Relaxed structures from a DFT study of P at the coincidence interface of Cu(111) with bcc Ta(110)

They can include metastable forms and reference structures, such as a clean host or a free molecule. Learned potentials proposed many of the starting structures, and made any amorphous part.

A periodic cell (Cu97PTa40), relaxed in r2SCAN with the first 24 atoms held:
138
Lattice="7.5846 4.379 0 -2.5282 8.7579 0 0.9129 1.7468 23.9855" pbc="T T T"
Ta 0.338 3.872 20.048
Ta 3.619 4.77 20.002
Ta 6.896 5.652 20.015
Ta 4.634 7.392 20.05
Ta -0.975 8.268 20.037
Ta 0.043 10.903 19.997
Ta 3.338 11.817 20.033
Ta 1.357 6.507 20.109
Ta 2.33 9.189 20.098
Ta 5.619 10.016 20.083
Cu 1.108 2.26 22.237
Cu 2.27 4.449 22.222
Cu 5.094 4.63 22.236
Cu 1.385 11.192 22.22
Cu 3.554 6.615 22.31
Cu 6.22 6.824 22.319
Cu 0.084 9.008 22.298
Cu 5.026 13.202 22.303
Cu 4.904 8.844 22.408
Cu 3.815 10.988 22.425
Cu 6.289 11.154 22.401
Cu 7.389 9.021 22.455
Cu 1.112 6.769 22.619
Cu 2.482 8.844 22.604
Cu 2.83 2.077 0.336
Cu 0.271 2.03 0.413
Cu 4.085 4.235 0.402
Cu 6.612 4.225 0.392
Cu -0.949 8.659 0.376
Cu 2.828 10.801 0.415
Cu 1.541 4.196 0.499
Cu 5.333 6.406 0.509
Cu 1.556 8.635 0.508
Cu 4.097 8.586 0.513
Cu 5.375 10.827 0.453
Cu -1.008 4.227 0.597
Cu 0.269 6.447 0.606
Cu 2.825 6.367 0.551
Cu 1.596 1.32 2.465
Cu 2.854 3.493 2.495
Cu 5.383 3.498 2.479
Cu 6.646 5.677 2.509
Cu 1.577 10.078 2.504
Cu 4.096 10.061 2.521
Cu 5.382 12.266 2.487
Cu 0.306 3.476 2.559
Cu -0.985 5.679 2.608
Cu 1.554 5.662 2.591
Cu 4.101 5.663 2.559
Cu 0.296 7.89 2.571
Cu 2.817 7.856 2.568
Cu 5.338 7.851 2.599
Cu 0.35 0.568 4.555
Cu 1.605 2.755 4.567
Cu 4.134 2.757 4.551
Cu 0.301 4.926 4.644
Cu 2.844 4.933 4.607
Cu 5.395 4.941 4.569
Cu -0.952 7.126 4.633
Cu 1.565 7.113 4.644
Cu 4.087 7.112 4.643
Cu 6.637 7.124 4.607
Cu 0.331 9.325 4.589
Cu 2.843 9.304 4.594
Cu 4.13 11.507 4.56
Cu 5.348 9.304 4.651
Cu 0.351 2.023 6.614
Cu 2.88 2.014 6.622
Cu 4.14 4.207 6.614
Cu 6.682 4.197 6.599
Cu 2.878 10.74 6.61
Cu 1.595 4.2 6.67
Cu 0.319 6.367 6.725
Cu 2.838 6.369 6.722
Cu 5.387 6.392 6.657
Cu 1.597 8.549 6.683
Cu 4.1 8.544 6.732
Cu -0.92 8.57 6.667
Cu 6.636 8.569 6.706
Cu 5.38 10.746 6.702
Cu 6.689 5.649 8.633
Cu 2.913 12.192 8.59
Cu 0.364 3.459 8.735
Cu 2.88 3.506 8.667
Cu 4.161 5.699 8.729
Cu -0.951 10.04 8.672
Cu 1.616 9.976 8.666
Cu 5.38 12.187 8.732
Cu -0.907 5.645 8.812
Cu 1.615 5.626 8.84
Cu 0.341 7.82 8.773
Cu 5.436 7.842 8.8
Cu 4.145 9.958 8.79
Cu 2.863 7.794 8.872
P 1.645 11.466 10.406
Cu 5.509 4.812 10.624
Cu 0.256 9.384 10.729
Cu 1.779 2.825 10.82
Cu 6.807 6.977 10.788
Cu 5.401 13.634 10.779
Cu 0.348 4.799 10.915
Cu 3.082 5.005 10.942
Cu -0.993 7.177 10.855
Cu 5.451 9.361 10.94
Cu 3.992 11.364 10.865
Cu 1.467 7 10.981
Cu 4.339 7.157 10.963
Cu 2.692 9.17 10.983
Ta 1.655 11.377 12.867
Ta 0.934 1.744 13.102
Ta 5.234 5.309 13.117
Ta 4.992 12.254 13.134
Ta 1.877 4.388 13.181
Ta -0.354 6.107 13.185
Ta 2.955 6.999 13.183
Ta 6.245 7.907 13.163
Ta 0.693 8.693 13.163
Ta 3.994 9.633 13.196
Ta 3.593 4.791 15.406
Ta 6.888 5.678 15.415
Ta -0.967 8.294 15.444
Ta 0.056 10.917 15.37
Ta 3.33 11.815 15.386
Ta 0.303 3.921 15.46
Ta 1.319 6.553 15.477
Ta 4.598 7.423 15.459
Ta 2.327 9.185 15.452
Ta 5.605 10.055 15.484
Ta 0.953 1.718 17.718
Ta 1.964 4.351 17.733
Ta 5.238 5.219 17.719
Ta 1.697 11.354 17.701
Ta 4.987 12.232 17.747
Ta -0.318 6.094 17.803
Ta 2.96 6.984 17.797
Ta 6.248 7.845 17.767
Ta 0.692 8.727 17.762
Ta 3.966 9.613 17.785

A periodic cell (Cu97PTa40), relaxed in r2SCAN with the first 24 atoms held:
138
Lattice="7.5846 4.379 0 -2.5282 8.7579 0 0.9129 1.7468 23.9855" pbc="T T T"
Ta 0.338 3.872 20.048
Ta 3.619 4.77 20.002
Ta 6.896 5.652 20.015
Ta 4.634 7.392 20.05
Ta -0.975 8.268 20.037
Ta 0.043 10.903 19.997
Ta 3.338 11.817 20.033
Ta 1.357 6.507 20.109
Ta 2.33 9.189 20.098
Ta 5.619 10.016 20.083
Cu 1.108 2.26 22.237
Cu 2.27 4.449 22.222
Cu 5.094 4.63 22.236
Cu 1.385 11.192 22.22
Cu 3.554 6.615 22.31
Cu 6.22 6.824 22.319
Cu 0.084 9.008 22.298
Cu 5.026 13.202 22.303
Cu 4.904 8.844 22.408
Cu 3.815 10.988 22.425
Cu 6.289 11.154 22.401
Cu 7.389 9.021 22.455
Cu 1.112 6.769 22.619
Cu 2.482 8.844 22.604
Cu 2.804 2.11 0.337
Cu 0.249 2.066 0.414
Cu 4.06 4.269 0.402
Cu 6.585 4.259 0.394
Cu -0.976 8.692 0.374
Cu 2.802 10.833 0.417
Cu 1.521 4.233 0.505
Cu 5.307 6.442 0.505
Cu 4.072 8.624 0.516
Cu 1.528 8.67 0.504
Cu 5.345 10.861 0.456
Cu -1.033 4.264 0.591
Cu 2.802 6.408 0.559
Cu 0.241 6.483 0.598
Cu 1.547 1.383 2.47
Cu 2.812 3.555 2.502
Cu 5.333 3.558 2.485
Cu 6.599 5.741 2.507
Cu 1.526 10.139 2.51
Cu 4.043 10.124 2.53
Cu 5.328 12.328 2.493
Cu 0.264 3.542 2.556
Cu -1.036 5.747 2.599
Cu 1.511 5.731 2.586
Cu 4.059 5.729 2.556
Cu 2.767 7.929 2.569
Cu 5.293 7.919 2.59
Cu 0.242 7.955 2.568
Cu 0.277 0.657 4.559
Cu 1.54 2.845 4.572
Cu 4.064 2.843 4.572
Cu 0.233 5.028 4.623
Cu 2.785 5.029 4.595
Cu 5.33 5.03 4.566
Cu -1.032 7.219 4.636
Cu 1.492 7.214 4.637
Cu 4.021 7.214 4.624
Cu 6.575 7.219 4.594
Cu 0.255 9.415 4.602
Cu 2.767 9.402 4.619
Cu 5.277 9.399 4.644
Cu 4.051 11.593 4.576
Cu 0.265 2.134 6.612
Cu 2.787 2.124 6.648
Cu 1.506 4.332 6.629
Cu 4.051 4.322 6.615
Cu 6.588 4.301 6.609
Cu 5.303 6.518 6.627
Cu 0.222 6.502 6.713
Cu 2.752 6.507 6.687
Cu -1.021 8.685 6.685
Cu 1.498 8.679 6.709
Cu 4.007 8.679 6.732
Cu 6.55 8.701 6.675
Cu 2.78 10.862 6.665
Cu 5.277 10.86 6.722
Cu 2.73 3.631 8.642
Cu 5.305 3.559 8.641
Cu 6.591 5.787 8.606
Cu 1.475 1.408 8.711
Cu 0.247 3.615 8.67
Cu 4.032 5.845 8.67
Cu 1.491 10.155 8.741
Cu -1.005 5.806 8.807
Cu 1.507 5.795 8.773
Cu 0.242 7.986 8.803
Cu 5.315 8.039 8.755
Cu 5.297 12.308 8.765
Cu 2.759 7.964 8.861
Cu 4.008 10.138 8.87
P 5.317 5.048 10.403
Cu 3.93 2.984 10.658
Cu 6.651 7.162 10.699
Cu 1.517 2.922 10.768
Cu 0.308 4.978 10.841
Cu 7.679 4.987 10.834
Cu 2.934 5.216 10.841
Cu 0.107 9.56 10.816
Cu 1.444 7.176 10.95
Cu -1.033 7.359 10.916
Cu 4.206 7.41 10.959
Cu 2.56 9.393 10.983
Cu 5.427 9.555 10.966
Cu 3.817 11.57 10.977
Ta 5.297 5.167 12.861
Ta 0.969 1.67 13.112
Ta 1.972 4.293 13.114
Ta 6.271 7.858 13.14
Ta 1.736 11.236 13.141
Ta -0.267 6.065 13.181
Ta 2.957 6.913 13.193
Ta 0.716 8.64 13.178
Ta 4 9.54 13.187
Ta 5.077 12.161 13.19
Ta 0.343 3.871 15.435
Ta 3.631 4.73 15.371
Ta 6.903 5.63 15.373
Ta 4.633 7.362 15.437
Ta 0.072 10.867 15.415
Ta 3.37 11.754 15.424
Ta 1.353 6.489 15.485
Ta -0.929 8.245 15.469
Ta 2.363 9.121 15.475
Ta 5.641 9.991 15.473
Ta 0.956 1.696 17.72
Ta 1.977 4.326 17.73
Ta 5.252 5.2 17.697
Ta 1.709 11.334 17.724
Ta -0.302 6.061 17.802
Ta 2.984 6.955 17.773
Ta 6.264 7.817 17.751
Ta 0.709 8.697 17.783
Ta 3.987 9.585 17.807
Ta 5 12.207 17.75

A periodic cell (Cu97PTa40), relaxed in r2SCAN with the first 24 atoms held:
138
Lattice="7.5846 4.379 0 -2.5282 8.7579 0 0.9129 1.7468 23.9855" pbc="T T T"
Ta 0.338 3.872 20.048
Ta 3.619 4.77 20.002
Ta 6.896 5.652 20.015
Ta 4.634 7.392 20.05
Ta -0.975 8.268 20.037
Ta 0.043 10.903 19.997
Ta 3.338 11.817 20.033
Ta 1.357 6.507 20.109
Ta 2.33 9.189 20.098
Ta 5.619 10.016 20.083
Cu 1.108 2.26 22.237
Cu 2.27 4.449 22.222
Cu 5.094 4.63 22.236
Cu 1.385 11.192 22.22
Cu 3.554 6.615 22.31
Cu 6.22 6.824 22.319
Cu 0.084 9.008 22.298
Cu 5.026 13.202 22.303
Cu 4.904 8.844 22.408
Cu 3.815 10.988 22.425
Cu 6.289 11.154 22.401
Cu 7.389 9.021 22.455
Cu 1.112 6.769 22.619
Cu 2.482 8.844 22.604
Cu 2.833 2.111 0.332
Cu 0.275 2.063 0.411
Cu 4.086 4.269 0.402
Cu 6.614 4.258 0.392
Cu -0.945 8.692 0.37
Cu 2.83 10.833 0.414
Cu 1.546 4.233 0.503
Cu 5.333 6.439 0.506
Cu 4.099 8.622 0.515
Cu 1.559 8.668 0.506
Cu 5.378 10.86 0.451
Cu -1.006 4.259 0.595
Cu 2.829 6.408 0.558
Cu 0.269 6.479 0.602
Cu 1.604 1.384 2.46
Cu 2.863 3.558 2.499
Cu 5.387 3.559 2.479
Cu 6.65 5.741 2.504
Cu 1.582 10.141 2.509
Cu 4.098 10.123 2.523
Cu 5.386 12.327 2.483
Cu 0.312 3.539 2.554
Cu -0.984 5.74 2.604
Cu 1.56 5.73 2.59
Cu 4.108 5.729 2.561
Cu 2.821 7.925 2.574
Cu 5.341 7.913 2.597
Cu 0.3 7.954 2.566
Cu 0.36 0.659 4.54
Cu 1.618 2.847 4.56
Cu 4.143 2.85 4.564
Cu 0.307 5.02 4.628
Cu 2.857 5.035 4.605
Cu 5.407 5.032 4.564
Cu -0.945 7.217 4.621
Cu 1.572 7.212 4.646
Cu 4.095 7.208 4.645
Cu 6.649 7.215 4.6
Cu 0.341 9.415 4.595
Cu 2.849 9.397 4.612
Cu 4.136 11.594 4.56
Cu 5.35 9.391 4.651
Cu 0.375 2.137 6.597
Cu 2.891 2.133 6.625
Cu 1.606 4.33 6.637
Cu 4.152 4.336 6.616
Cu 6.697 4.311 6.585
Cu 5.401 6.508 6.647
Cu 2.891 10.863 6.629
Cu 0.324 6.49 6.711
Cu 2.849 6.511 6.727
Cu -0.917 8.685 6.661
Cu 1.605 8.677 6.718
Cu 6.646 8.688 6.693
Cu 5.397 10.864 6.685
Cu 4.104 8.662 6.757
Cu 2.874 3.645 8.636
Cu 5.446 3.588 8.597
Cu 6.731 5.787 8.592
Cu 1.629 1.409 8.683
Cu 0.386 3.596 8.679
Cu 4.16 5.839 8.722
Cu 1.639 10.188 8.69
Cu 5.385 12.314 8.736
Cu -0.894 5.782 8.809
Cu 1.624 5.785 8.79
Cu 0.326 7.967 8.767
Cu 5.442 7.98 8.792
Cu 4.17 10.135 8.765
Cu 2.865 7.999 8.968
Cu 4.123 3.05 10.583
Cu 5.549 5.025 10.573
Cu 6.812 7.137 10.725
Cu 1.71 2.895 10.77
Cu 0.34 9.569 10.759
Cu 5.421 13.761 10.758
Cu 0.425 4.908 10.855
Cu 3.049 5.185 10.892
Cu -0.981 7.325 10.893
Cu 3.971 11.464 10.868
Cu 1.437 7.063 10.955
Cu 4.355 7.325 11.002
Cu 5.575 9.494 10.956
P 2.504 9.049 11.328
Ta 0.945 1.697 13.095
Ta 1.946 4.301 13.129
Ta 5.176 5.166 13.071
Ta 1.678 11.25 13.057
Ta 5.013 12.213 13.141
Ta -0.346 6.027 13.168
Ta 2.946 6.92 13.192
Ta 6.222 7.807 13.152
Ta 0.647 8.612 13.193
Ta 4.028 9.57 13.177
Ta 0.309 3.87 15.43
Ta 3.6 4.729 15.399
Ta 6.875 5.628 15.387
Ta 0.061 10.867 15.397
Ta 3.339 11.757 15.407
Ta 1.321 6.49 15.47
Ta 4.603 7.361 15.466
Ta -0.967 8.243 15.457
Ta 2.34 9.124 15.482
Ta 5.61 9.998 15.479
Ta 0.951 1.696 17.717
Ta 1.962 4.325 17.73
Ta 5.239 5.199 17.717
Ta 1.699 11.325 17.72
Ta 4.991 12.209 17.744
Ta -0.317 6.064 17.797
Ta 2.962 6.961 17.785
Ta 6.253 7.819 17.759
Ta 0.69 8.698 17.776
Ta 3.978 9.588 17.792

A periodic cell (Cu97PTa40), relaxed in r2SCAN with the first 24 atoms held:
138
Lattice="7.5846 4.379 0 -2.5282 8.7579 0 0.9129 1.7468 23.9855" pbc="T T T"
Ta 0.338 3.872 20.048
Ta 3.619 4.77 20.002
Ta 6.896 5.652 20.015
Ta 4.634 7.392 20.05
Ta -0.975 8.268 20.037
Ta 0.043 10.903 19.997
Ta 3.338 11.817 20.033
Ta 1.357 6.507 20.109
Ta 2.33 9.189 20.098
Ta 5.619 10.016 20.083
Cu 1.108 2.26 22.237
Cu 2.27 4.449 22.222
Cu 5.094 4.63 22.236
Cu 1.385 11.192 22.22
Cu 3.554 6.615 22.31
Cu 6.22 6.824 22.319
Cu 0.084 9.008 22.298
Cu 5.026 13.202 22.303
Cu 4.904 8.844 22.408
Cu 3.815 10.988 22.425
Cu 6.289 11.154 22.401
Cu 7.389 9.021 22.455
Cu 1.112 6.769 22.619
Cu 2.482 8.844 22.604
Cu 2.812 2.091 0.336
Cu 0.254 2.048 0.412
Cu 6.594 4.241 0.394
Cu 4.068 4.251 0.402
Cu -0.967 8.674 0.372
Cu 2.81 10.815 0.414
Cu 1.526 4.213 0.501
Cu 5.316 6.423 0.504
Cu 4.078 8.603 0.515
Cu 1.536 8.651 0.506
Cu 5.355 10.843 0.454
Cu -1.026 4.245 0.593
Cu 2.808 6.386 0.555
Cu 0.249 6.464 0.601
Cu 1.562 1.349 2.462
Cu 2.825 3.521 2.495
Cu 5.35 3.523 2.481
Cu 6.614 5.709 2.506
Cu 1.543 10.106 2.509
Cu 4.061 10.089 2.522
Cu 5.347 12.294 2.488
Cu 0.276 3.51 2.557
Cu -1.02 5.711 2.604
Cu 1.522 5.695 2.59
Cu 4.072 5.696 2.554
Cu 0.258 7.92 2.571
Cu 2.78 7.889 2.57
Cu 5.306 7.882 2.592
Cu 0.303 0.609 4.547
Cu 1.564 2.796 4.562
Cu 4.088 2.797 4.562
Cu 0.252 4.978 4.639
Cu 2.805 4.976 4.595
Cu 5.352 4.981 4.558
Cu -1.005 7.167 4.64
Cu 1.509 7.157 4.647
Cu 4.038 7.16 4.633
Cu 6.594 7.174 4.599
Cu 2.795 9.346 4.604
Cu 5.3 9.348 4.648
Cu 0.279 9.367 4.592
Cu 4.082 11.541 4.565
Cu 0.3 2.076 6.597
Cu 2.825 2.066 6.635
Cu 6.625 4.244 6.588
Cu 1.534 4.261 6.635
Cu 4.087 4.261 6.611
Cu 5.33 6.44 6.621
Cu 2.816 10.791 6.626
Cu 2.768 6.429 6.703
Cu -0.984 8.629 6.672
Cu 1.529 8.609 6.693
Cu 4.037 8.602 6.733
Cu 6.573 8.637 6.702
Cu 5.313 10.799 6.726
Cu 0.242 6.428 6.752
Cu 2.807 3.582 8.632
Cu 6.632 5.71 8.589
Cu 2.841 12.239 8.596
Cu 1.53 1.367 8.682
Cu 0.29 3.535 8.685
Cu 4.077 5.747 8.686
Cu 5.354 7.871 8.742
Cu 1.546 10.069 8.705
Cu 5.317 12.271 8.738
Cu 1.519 5.698 8.817
Cu 0.279 7.912 8.788
Cu 4.034 10.021 8.811
Cu -1.036 5.707 8.874
Cu 2.792 7.859 8.868
Cu 5.399 4.931 10.544
Cu 4.03 2.888 10.584
Cu 6.736 7.015 10.716
Cu 1.611 2.934 10.76
Cu 0.138 9.55 10.777
Cu 5.271 13.677 10.786
Cu 0.268 4.894 10.898
Cu 2.995 5.143 10.877
Cu -0.928 7.362 10.896
Cu 3.909 11.429 10.882
Cu 1.49 7.087 10.967
Cu 4.304 7.382 10.968
Cu 2.531 9.298 10.978
P 5.595 9.772 11.316
Ta 0.953 1.715 13.088
Ta 1.948 4.336 13.134
Ta 5.263 5.239 13.052
Ta 6.257 7.872 13.123
Ta 1.73 11.324 13.086
Ta 5.029 12.226 13.131
Ta -0.281 6.12 13.234
Ta 2.969 6.946 13.2
Ta 0.737 8.7 13.15
Ta 3.964 9.573 13.191
Ta 0.324 3.899 15.432
Ta 3.62 4.761 15.398
Ta 6.897 5.657 15.38
Ta -0.944 8.28 15.434
Ta 0.071 10.898 15.39
Ta 3.36 11.791 15.419
Ta 1.346 6.527 15.49
Ta 4.625 7.391 15.456
Ta 2.355 9.157 15.479
Ta 5.621 10.03 15.492
Ta 0.955 1.708 17.713
Ta 1.968 4.336 17.734
Ta 5.248 5.212 17.715
Ta 1.705 11.344 17.72
Ta 5.002 12.222 17.75
Ta -0.306 6.079 17.804
Ta 2.973 6.97 17.78
Ta 6.26 7.836 17.759
Ta 0.7 8.713 17.774
Ta 3.981 9.601 17.795

A periodic cell (Cu97PTa40), relaxed in r2SCAN with the first 24 atoms held:
138
Lattice="7.5846 4.379 0 -2.5282 8.7579 0 0.9129 1.7468 23.9855" pbc="T T T"
Ta 0.338 3.872 20.048
Ta 3.619 4.77 20.002
Ta 6.896 5.652 20.015
Ta 4.634 7.392 20.05
Ta -0.975 8.268 20.037
Ta 0.043 10.903 19.997
Ta 3.338 11.817 20.033
Ta 1.357 6.507 20.109
Ta 2.33 9.189 20.098
Ta 5.619 10.016 20.083
Cu 1.108 2.26 22.237
Cu 2.27 4.449 22.222
Cu 5.094 4.63 22.236
Cu 1.385 11.192 22.22
Cu 3.554 6.615 22.31
Cu 6.22 6.824 22.319
Cu 0.084 9.008 22.298
Cu 5.026 13.202 22.303
Cu 4.904 8.844 22.408
Cu 3.815 10.988 22.425
Cu 6.289 11.154 22.401
Cu 7.389 9.021 22.455
Cu 1.112 6.769 22.619
Cu 2.482 8.844 22.604
Cu 2.833 2.092 0.337
Cu 0.275 2.046 0.413
Cu 4.087 4.25 0.4
Cu 6.614 4.238 0.391
Cu -0.944 8.674 0.372
Cu 2.832 10.815 0.417
Cu 1.547 4.213 0.5
Cu 5.335 6.42 0.506
Cu 1.557 8.649 0.507
Cu 4.101 8.602 0.512
Cu 5.377 10.841 0.452
Cu -1.006 4.241 0.596
Cu 2.827 6.385 0.556
Cu 0.272 6.462 0.605
Cu 1.603 1.349 2.465
Cu 2.861 3.522 2.498
Cu 5.388 3.526 2.477
Cu 6.651 5.705 2.503
Cu 1.582 10.104 2.505
Cu 4.101 10.087 2.521
Cu 5.39 12.294 2.483
Cu 0.313 3.507 2.556
Cu -0.98 5.708 2.603
Cu 1.561 5.692 2.592
Cu 4.107 5.691 2.559
Cu 0.301 7.919 2.575
Cu 2.822 7.886 2.568
Cu 5.343 7.876 2.598
Cu 0.362 0.61 4.545
Cu 1.617 2.801 4.568
Cu 4.145 2.796 4.552
Cu 0.307 4.974 4.64
Cu 2.853 4.976 4.608
Cu 5.408 4.981 4.566
Cu -0.943 7.166 4.636
Cu 1.574 7.154 4.647
Cu 4.093 7.15 4.644
Cu 6.65 7.163 4.599
Cu 2.852 9.343 4.598
Cu 5.359 9.343 4.64
Cu 0.34 9.368 4.596
Cu 4.138 11.546 4.551
Cu 0.373 2.077 6.605
Cu 2.894 2.076 6.629
Cu 6.705 4.245 6.585
Cu 4.156 4.259 6.605
Cu 5.406 6.441 6.649
Cu 2.889 10.793 6.61
Cu 1.598 4.271 6.663
Cu 0.329 6.428 6.744
Cu 2.845 6.419 6.737
Cu -0.912 8.627 6.667
Cu 1.611 8.604 6.686
Cu 4.125 8.601 6.717
Cu 6.645 8.62 6.693
Cu 5.381 10.794 6.694
Cu 2.883 3.594 8.645
Cu 6.732 5.696 8.604
Cu 2.933 12.25 8.571
Cu 0.372 3.531 8.708
Cu 4.186 5.73 8.71
Cu -0.913 10.119 8.676
Cu 1.633 10.066 8.674
Cu 5.411 12.228 8.738
Cu -0.931 5.701 8.788
Cu 0.364 7.93 8.772
Cu 2.91 7.869 8.817
Cu 5.447 7.892 8.804
Cu 4.117 10.026 8.804
Cu 1.607 5.74 8.902
Cu 1.642 11.614 10.542
Cu 5.533 4.899 10.576
Cu 0.266 9.562 10.743
Cu 1.743 2.913 10.784
Cu 6.85 6.976 10.762
Cu 5.425 13.633 10.764
Cu 0.25 4.779 10.899
Cu 3.11 5.095 10.918
Cu -0.867 7.253 10.872
Cu 5.426 9.445 10.943
Cu 4.023 11.434 10.858
Cu 4.422 7.229 10.978
Cu 2.67 9.192 10.955
P 1.371 6.698 11.343
Ta 0.946 1.72 13.084
Ta 1.906 4.348 13.135
Ta 5.216 5.226 13.08
Ta 6.212 7.853 13.14
Ta 0.692 8.673 13.117
Ta 1.663 11.312 13.052
Ta 5.001 12.234 13.133
Ta -0.374 6.057 13.237
Ta 2.991 6.987 13.199
Ta 3.979 9.616 13.194
Ta 0.306 3.896 15.432
Ta 3.595 4.762 15.41
Ta 6.882 5.655 15.389
Ta -0.956 8.279 15.433
Ta 0.054 10.898 15.377
Ta 3.332 11.791 15.403
Ta 1.329 6.527 15.499
Ta 4.598 7.399 15.47
Ta 2.324 9.165 15.459
Ta 5.598 10.03 15.491
Ta 0.951 1.708 17.71
Ta 1.958 4.341 17.736
Ta 5.241 5.21 17.716
Ta 1.696 11.343 17.716
Ta 4.993 12.226 17.746
Ta -0.321 6.081 17.804
Ta 2.965 6.975 17.787
Ta 6.251 7.833 17.762
Ta 0.693 8.711 17.769
Ta 3.97 9.603 17.789

A periodic cell (Cu97PTa40), relaxed in r2SCAN with the first 24 atoms held:
138
Lattice="7.5846 4.379 0 -2.5282 8.7579 0 0.9129 1.7468 23.9855" pbc="T T T"
Ta 0.338 3.872 20.048
Ta 3.619 4.77 20.002
Ta 6.896 5.652 20.015
Ta 4.634 7.392 20.05
Ta -0.975 8.268 20.037
Ta 0.043 10.903 19.997
Ta 3.338 11.817 20.033
Ta 1.357 6.507 20.109
Ta 2.33 9.189 20.098
Ta 5.619 10.016 20.083
Cu 1.108 2.26 22.237
Cu 2.27 4.449 22.222
Cu 5.094 4.63 22.236
Cu 1.385 11.192 22.22
Cu 3.554 6.615 22.31
Cu 6.22 6.824 22.319
Cu 0.084 9.008 22.298
Cu 5.026 13.202 22.303
Cu 4.904 8.844 22.408
Cu 3.815 10.988 22.425
Cu 6.289 11.154 22.401
Cu 7.389 9.021 22.455
Cu 1.112 6.769 22.619
Cu 2.482 8.844 22.604
Cu 2.809 2.081 0.338
Cu 0.251 2.035 0.411
Cu 4.065 4.24 0.4
Cu 6.589 4.231 0.392
Cu -0.971 8.662 0.375
Cu 2.807 10.807 0.416
Cu 1.522 4.201 0.499
Cu 5.312 6.413 0.506
Cu 1.534 8.641 0.503
Cu 4.077 8.593 0.513
Cu 5.351 10.832 0.454
Cu -1.028 4.234 0.593
Cu 2.803 6.373 0.554
Cu 0.246 6.454 0.6
Cu 1.557 1.33 2.463
Cu 2.818 3.504 2.493
Cu 5.343 3.508 2.48
Cu 6.607 5.69 2.508
Cu 1.539 10.083 2.504
Cu 4.056 10.07 2.523
Cu 5.34 12.276 2.485
Cu 0.269 3.488 2.557
Cu -1.027 5.692 2.603
Cu 1.513 5.673 2.587
Cu 4.064 5.675 2.555
Cu 0.255 7.901 2.568
Cu 2.778 7.869 2.563
Cu 5.301 7.863 2.595
Cu 0.296 0.583 4.55
Cu 4.079 2.765 4.548
Cu 1.555 2.768 4.562
Cu 0.236 4.943 4.64
Cu 2.788 4.951 4.595
Cu 5.342 4.96 4.565
Cu -1.015 7.145 4.629
Cu 1.507 7.13 4.633
Cu 4.034 7.132 4.636
Cu 6.585 7.143 4.606
Cu 0.274 9.341 4.591
Cu 2.791 9.314 4.601
Cu 4.071 11.518 4.558
Cu 5.293 9.318 4.653
Cu 0.291 2.039 6.602
Cu 2.814 2.03 6.633
Cu 1.509 4.222 6.644
Cu 4.069 4.213 6.581
Cu 6.615 4.211 6.586
Cu 2.807 10.753 6.614
Cu 0.238 6.393 6.713
Cu 2.762 6.395 6.695
Cu 5.32 6.418 6.652
Cu -0.993 8.593 6.674
Cu 1.521 8.572 6.68
Cu 6.549 8.585 6.728
Cu 5.303 10.768 6.704
Cu 4.035 8.567 6.755
Cu 2.781 3.533 8.634
Cu 4.068 5.656 8.637
Cu 6.631 5.667 8.601
Cu 2.813 12.201 8.571
Cu 1.527 1.323 8.683
Cu 0.259 3.483 8.713
Cu 1.545 10.015 8.693
Cu 5.299 12.221 8.735
Cu -0.999 5.669 8.798
Cu 1.52 5.658 8.805
Cu 2.754 7.811 8.835
Cu 0.255 7.855 8.777
Cu 4.035 10.02 8.815
Cu 5.28 7.835 8.879
Cu 5.424 4.836 10.531
Cu 1.487 11.587 10.569
Cu 0.191 9.428 10.749
Cu 1.626 2.84 10.772
Cu 6.73 6.994 10.777
Cu 5.312 13.661 10.783
Cu 0.325 4.848 10.892
Cu 3.015 5.153 10.866
Cu -1.073 7.226 10.861
Cu 5.452 9.445 10.941
Cu 3.904 11.409 10.909
Cu 1.348 7.059 10.964
Cu 2.63 9.213 10.969
P 4.518 7.373 11.327
Ta 5.281 5.252 13.049
Ta 0.959 1.72 13.098
Ta 1.945 4.343 13.134
Ta 1.75 11.344 13.074
Ta 5.02 12.238 13.146
Ta -0.288 6.132 13.172
Ta 2.942 6.973 13.172
Ta 6.291 7.92 13.201
Ta 0.733 8.719 13.16
Ta 4.001 9.618 13.19
Ta 0.336 3.92 15.45
Ta 3.619 4.778 15.397
Ta 6.898 5.672 15.398
Ta -0.938 8.29 15.441
Ta 0.078 10.91 15.389
Ta 3.356 11.805 15.41
Ta 1.347 6.543 15.482
Ta 4.616 7.412 15.475
Ta 2.355 9.176 15.477
Ta 5.63 10.049 15.47
Ta 0.958 1.713 17.717
Ta 1.97 4.347 17.73
Ta 5.247 5.221 17.717
Ta 1.705 11.349 17.722
Ta 4.999 12.229 17.747
Ta -0.308 6.089 17.798
Ta 2.972 6.978 17.784
Ta 6.265 7.842 17.764
Ta 0.704 8.719 17.772
Ta 3.985 9.607 17.796
